Relaxed surfaces of AgF (Fm-3m)

Miller indices refer to the conventional cell with roughly a = 4.9 Å. A slab's termination, or an adsorbate's site, needn't be the most stable one. Unless it was free, the lattice is the bulk crystal's, which may come from another functional.

A (331) slab (28 Ag and 28 F atoms), relaxed in r2SCAN with the first 26 atoms held:
56
Lattice="6.9598 0 0 1.7399 7.5842 0 0 0 30.2063" pbc="T T F"
F 1.74 5.988 11.716
F 5.22 5.988 11.716
Ag 1.74 3.593 12.281
Ag 5.22 3.593 12.281
F 1.74 1.198 12.845
F 5.22 1.198 12.845
Ag 3.48 6.387 13.41
Ag 6.96 6.387 13.41
F 3.48 3.992 13.974
F 6.96 3.992 13.974
Ag 3.48 1.597 14.539
Ag 6.96 1.597 14.539
F 1.74 6.786 15.103
F 5.22 6.786 15.103
Ag 1.74 4.391 15.668
Ag 5.22 4.391 15.668
F 1.74 1.996 16.232
F 5.22 1.996 16.232
Ag 3.48 7.185 16.797
Ag 6.96 7.185 16.797
F 3.48 4.79 17.361
F 6.96 4.79 17.361
Ag 3.48 2.395 17.926
Ag 6.96 2.395 17.926
F 0 0 18.49
F 3.48 0 18.49
F 6.873 1.746 7.714
F 3.549 1.601 7.86
Ag 5.356 7.14 8.238
Ag 8.4 7.31 8.206
F 1.588 5.197 8.475
F 5.251 5.048 8.58
Ag 1.738 2.793 8.781
Ag 5.258 2.584 9.091
F 1.64 0.333 9.831
Ag 3.42 5.434 10.064
Ag 6.957 5.775 10.143
F 3.485 3.036 10.648
F 6.996 3.319 10.611
Ag 3.687 0.699 10.957
Ag 6.722 0.831 11.032
Ag 5.458 5.157 19.174
Ag 1.533 5.289 19.25
F 5.184 2.668 19.595
F 1.734 2.952 19.558
Ag 5.223 0.212 20.064
Ag 1.799 0.554 20.142
F 3.579 5.655 20.376
Ag 6.922 3.404 21.115
Ag 3.482 3.195 21.425
F 6.929 0.939 21.626
F 3.632 0.79 21.731
Ag 5.52 6.262 22
Ag 1.604 6.432 21.968
F 1.671 4.387 22.346
F 5.306 4.241 22.492

A (511) slab (30 Ag and 30 F atoms), relaxed in r2SCAN with the first 26 atoms held:
60
Lattice="6.9598 0 0 -1.7399 9.041 0 0 0 28.6066" pbc="T T F"
Ag 0 6.697 11.462
Ag 3.48 6.697 11.462
F 1.74 8.371 11.936
F 5.22 8.371 11.936
Ag 1.74 1.005 12.409
Ag 5.22 1.005 12.409
F 0 2.679 12.883
F 3.48 2.679 12.883
Ag 1.74 4.353 13.356
Ag 5.22 4.353 13.356
F 0 6.027 13.83
F 3.48 6.027 13.83
Ag 1.74 7.702 14.303
Ag 5.22 7.702 14.303
F 1.74 0.335 14.777
F 5.22 0.335 14.777
Ag 0 2.009 15.25
Ag 3.48 2.009 15.25
F 1.74 3.683 15.724
F 5.22 3.683 15.724
Ag 0 5.358 16.197
Ag 3.48 5.358 16.197
F 1.74 7.032 16.671
F 5.22 7.032 16.671
Ag 0 8.706 17.145
Ag 3.48 8.706 17.145
F 4.217 1.301 7.521
Ag 2.545 2.614 7.804
Ag 5.999 2.504 7.916
F 0.77 3.853 7.859
F 4.369 4.442 8.106
Ag 2.544 5.599 8.741
Ag -0.956 5.772 8.799
F 0.815 7.071 9.044
F 4.078 7.49 9.123
Ag 0.204 0.077 9.521
Ag 2.047 9.014 9.492
F 1.687 1.592 9.992
F 5.164 1.84 10.193
Ag -0.031 3.403 10.491
Ag 3.402 3.382 10.488
F 1.646 4.955 11.008
F 5.127 5.012 11.053
F 0.093 1.35 17.554
F 3.574 1.407 17.599
Ag 1.818 2.98 18.119
Ag 5.251 2.959 18.116
F 0.056 4.522 18.413
F 3.533 4.77 18.615
Ag 5.016 6.285 19.086
Ag 1.433 6.389 19.114
F -0.598 7.913 19.483
F 2.665 8.332 19.563
Ag 6.176 0.59 19.807
Ag 2.676 0.763 19.865
F 0.851 1.92 20.501
F 4.45 2.509 20.748
Ag 6.181 3.859 20.691
Ag 2.675 3.748 20.803
F 1.003 5.062 21.085

A (311) slab (22 Ag and 22 F atoms), relaxed in r2SCAN with the first 22 atoms held:
44
Lattice="6.0273 0 0 2.0091 6.6635 0 0 0 30.7221" pbc="T T F"
Ag 4.018 0.606 11.651
Ag 5.023 3.938 11.651
F 6.027 1.817 12.393
F 7.032 5.149 12.393
Ag 2.009 3.029 13.135
Ag 3.014 6.361 13.135
F 3.014 0.909 13.877
F 4.018 4.24 13.877
Ag 5.023 2.12 14.619
Ag 6.027 5.452 14.619
F 0 0 15.361
F 1.005 3.332 15.361
Ag 2.009 1.212 16.103
Ag 3.014 4.543 16.103
F 4.018 2.423 16.845
F 5.023 5.755 16.845
Ag 5.023 0.303 17.587
Ag 6.027 3.635 17.587
F 1.005 1.514 18.329
F 2.009 4.846 18.329
Ag 3.014 2.726 19.071
Ag 4.018 6.058 19.071
F 4.319 5.018 7.619
Ag 2.761 6.405 7.904
F 5.35 1.26 8.244
F 2.56 1.303 8.579
Ag 3.838 3.108 8.583
Ag 5.966 6.157 8.969
F 6.296 3.954 9.63
Ag 0.844 1.604 10.17
Ag 2.208 4.916 10.237
F 4.027 6.083 10.901
F 3.056 2.668 11.052
F 4.981 3.995 19.67
F 4.01 0.58 19.821
Ag 5.828 1.748 20.485
Ag 7.193 5.059 20.552
F 1.74 2.709 21.093
Ag 2.07 0.506 21.754
Ag 4.199 3.556 22.139
F 5.476 5.361 22.143
F 2.687 5.403 22.478
Ag 5.275 0.259 22.818
F 3.717 1.645 23.103

A (511) slab (30 Ag and 30 F atoms), relaxed in r2SCAN with the first 26 atoms held:
60
Lattice="6.9598 0 0 -1.7399 9.041 0 0 0 28.6066" pbc="T T F"
F 0 6.027 11.462
F 3.48 6.027 11.462
Ag 1.74 7.702 11.936
Ag 5.22 7.702 11.936
F 1.74 0.335 12.409
F 5.22 0.335 12.409
Ag 0 2.009 12.883
Ag 3.48 2.009 12.883
F 1.74 3.683 13.356
F 5.22 3.683 13.356
Ag 0 5.358 13.83
Ag 3.48 5.358 13.83
F 1.74 7.032 14.303
F 5.22 7.032 14.303
Ag 0 8.706 14.777
Ag 3.48 8.706 14.777
F 0 1.339 15.25
F 3.48 1.339 15.25
Ag 1.74 3.014 15.724
Ag 5.22 3.014 15.724
F 0 4.688 16.197
F 3.48 4.688 16.197
Ag 1.74 6.362 16.671
Ag 5.22 6.362 16.671
F 0 8.036 17.145
F 3.48 8.036 17.145
F 5.987 2.202 7.164
Ag 0.178 0.584 7.82
F 2.198 2.17 8.077
Ag 4.266 3.268 8.199
Ag 0.66 3.704 8.299
F 5.96 5.098 8.624
F 2.936 5.185 8.708
F -0.57 7.996 8.781
Ag 1.059 6.404 9.159
Ag 4.417 6.889 9.303
F 2.434 8.367 9.628
Ag 2.198 0.86 10.061
Ag 5.624 0.941 10.094
F 0.252 2.479 10.547
F 3.82 2.647 10.625
Ag 1.932 4.252 10.887
Ag 5.394 4.362 10.912
Ag 6.786 0.661 17.695
Ag 3.287 0.77 17.72
F 1.4 2.376 17.981
F 4.968 2.544 18.06
Ag -0.404 4.081 18.512
Ag 3.022 4.162 18.545
F 1.046 5.697 18.978
Ag -0.937 7.175 19.304
Ag 2.421 7.66 19.448
F 4.05 6.068 19.825
F 0.544 8.878 19.899
F 4.48 8.965 19.983
Ag 4.56 1.319 20.307
Ag 0.954 1.755 20.408
F 3.021 2.853 20.53
Ag 5.041 4.439 20.787
F 6.192 2.82 21.443

A (511) slab (30 Ag and 30 F atoms), relaxed in r2SCAN with the first 24 atoms held:
60
Lattice="6.9598 0 0 1.7399 9.041 0 0 0 28.133" pbc="T T F"
Ag 1.74 2.344 11.462
Ag 5.22 2.344 11.462
F 3.48 0.67 11.936
F 6.96 0.67 11.936
Ag 3.48 8.036 12.409
Ag 6.96 8.036 12.409
F 1.74 6.362 12.883
F 5.22 6.362 12.883
Ag 3.48 4.688 13.356
Ag 6.96 4.688 13.356
F 1.74 3.014 13.83
F 5.22 3.014 13.83
Ag 3.48 1.339 14.303
Ag 6.96 1.339 14.303
F 3.48 8.706 14.777
F 6.96 8.706 14.777
Ag 1.74 7.032 15.25
Ag 5.22 7.032 15.25
F 3.48 5.358 15.724
F 6.96 5.358 15.724
Ag 1.74 3.683 16.197
Ag 5.22 3.683 16.197
F 3.48 2.009 16.671
F 6.96 2.009 16.671
F 1.749 7.197 7.722
F 5.229 7.197 7.718
Ag 3.49 5.882 7.915
Ag 6.969 5.882 7.914
F 1.751 4.305 8.085
F 5.23 4.304 8.085
Ag 3.491 2.87 8.701
Ag 6.971 2.872 8.703
F 1.751 1.401 9.156
F 5.233 1.401 9.158
Ag 1.749 8.787 9.464
Ag 5.229 8.788 9.46
F 3.489 7.227 10.194
F 6.964 7.225 10.195
Ag 1.745 5.609 10.451
Ag 5.223 5.604 10.454
F 3.478 4.014 10.982
F 6.963 4.016 10.987
Ag 1.873 0.279 17.148
Ag 5.133 0.299 17.114
F 1.776 7.833 17.528
F 5.03 7.16 17.657
Ag 7.068 5.842 18.025
Ag 3.031 5.851 17.996
F 4.88 4.243 18.488
Ag 7.011 3.045 18.841
Ag 2.884 3.186 18.829
F 5.486 1.258 19.251
Ag 5.318 8.721 19.529
F 1.949 1.253 19.55
Ag 1.861 8.731 19.869
F 6.941 7.2 20.025
Ag 1.633 5.287 20.342
Ag 5.023 5.659 20.47
F 3.177 6.899 20.576
F 6.734 4.25 20.831

A (531) slab (30 Ag and 30 F atoms), relaxed in r2SCAN with the first 24 atoms held:
60
Lattice="6.0273 0 0 2.0091 11.8861 0 0 0 26.4619" pbc="T T F"
F 4.018 0.34 10.943
F 5.023 6.283 10.943
Ag 2.009 1.698 11.359
Ag 3.014 7.641 11.359
F 6.027 3.056 11.775
F 7.032 8.999 11.775
Ag 4.018 4.415 12.191
Ag 5.023 10.358 12.191
F 2.009 5.773 12.607
F 3.014 11.716 12.607
Ag 5.023 1.189 13.023
Ag 6.027 7.132 13.023
F 3.014 2.547 13.439
F 4.018 8.49 13.439
Ag 1.005 3.905 13.855
Ag 2.009 9.848 13.855
F 5.023 5.264 14.271
F 6.027 11.207 14.271
Ag 2.009 0.679 14.687
Ag 3.014 6.622 14.687
F 6.027 2.038 15.103
F 7.032 7.981 15.103
Ag 4.018 3.396 15.519
Ag 5.023 9.339 15.519
F 2.426 4.359 7.549
F 3.643 10.517 7.467
Ag 7.023 5.978 7.826
Ag 2.036 11.856 7.8
F 5.063 7.061 7.92
F 4.209 1.028 7.993
Ag 1.95 2.275 8.438
Ag 3.094 8.216 8.367
F 7.392 9.669 8.866
F 5.897 4.145 8.978
Ag 3.726 5.424 9.114
Ag 4.641 11.516 9.214
Ag 5.481 1.982 9.752
Ag 6.413 7.842 9.806
F 3.27 3.26 10.204
F 4.327 9.241 10.196
Ag 1.212 5.047 10.569
Ag 2.163 11.019 10.564
F 2.035 4.742 15.821
F 3.042 10.683 15.824
Ag 5.094 0.322 16.335
Ag 6.094 6.264 16.335
F 2.832 1.506 16.764
F 3.835 7.438 16.768
Ag 1.124 3.094 17.364
F 5.233 4.423 17.358
Ag 2.128 9.028 17.354
F 6.245 10.367 17.355
Ag 3.181 5.604 18.007
Ag 4.194 11.555 18.001
F 0.302 1.033 18.38
F 1.302 6.973 18.38
Ag 5.559 8.19 18.548
Ag 4.556 2.243 18.554
F 2.92 3.572 18.883
F 3.924 9.522 18.87

A (310) slab (15 Ag and 15 F atoms), relaxed in r2SCAN with the first 10 atoms held:
30
Lattice="4.9213 0 0 0 7.7813 0 0 0 25.2938" pbc="T T F"
F 0 3.891 11.091
Ag 2.461 3.891 11.091
Ag 0 6.225 11.869
F 2.461 6.225 11.869
F 0 0.778 12.647
Ag 2.461 0.778 12.647
Ag 0 3.113 13.425
F 2.461 3.113 13.425
F 0 5.447 14.203
Ag 2.461 5.447 14.203
F 0.838 2.689 7.326
F 3.18 0.516 7.696
Ag 0.694 0.591 8.041
Ag 3.147 2.669 8.158
Ag 0.48 4.412 8.684
F 2.945 4.778 8.856
F 0.477 6.59 9.446
Ag 2.965 7.064 9.662
F 1.963 1.557 10.402
Ag 4.501 1.616 10.415
F 1.963 0 14.892
Ag 4.501 7.721 14.879
Ag 2.965 2.274 15.632
F 0.477 2.748 15.848
F 2.945 4.56 16.438
Ag 0.48 4.925 16.61
Ag 3.147 6.668 17.135
Ag 0.694 0.965 17.252
F 3.18 1.04 17.598
F 0.838 6.649 17.967
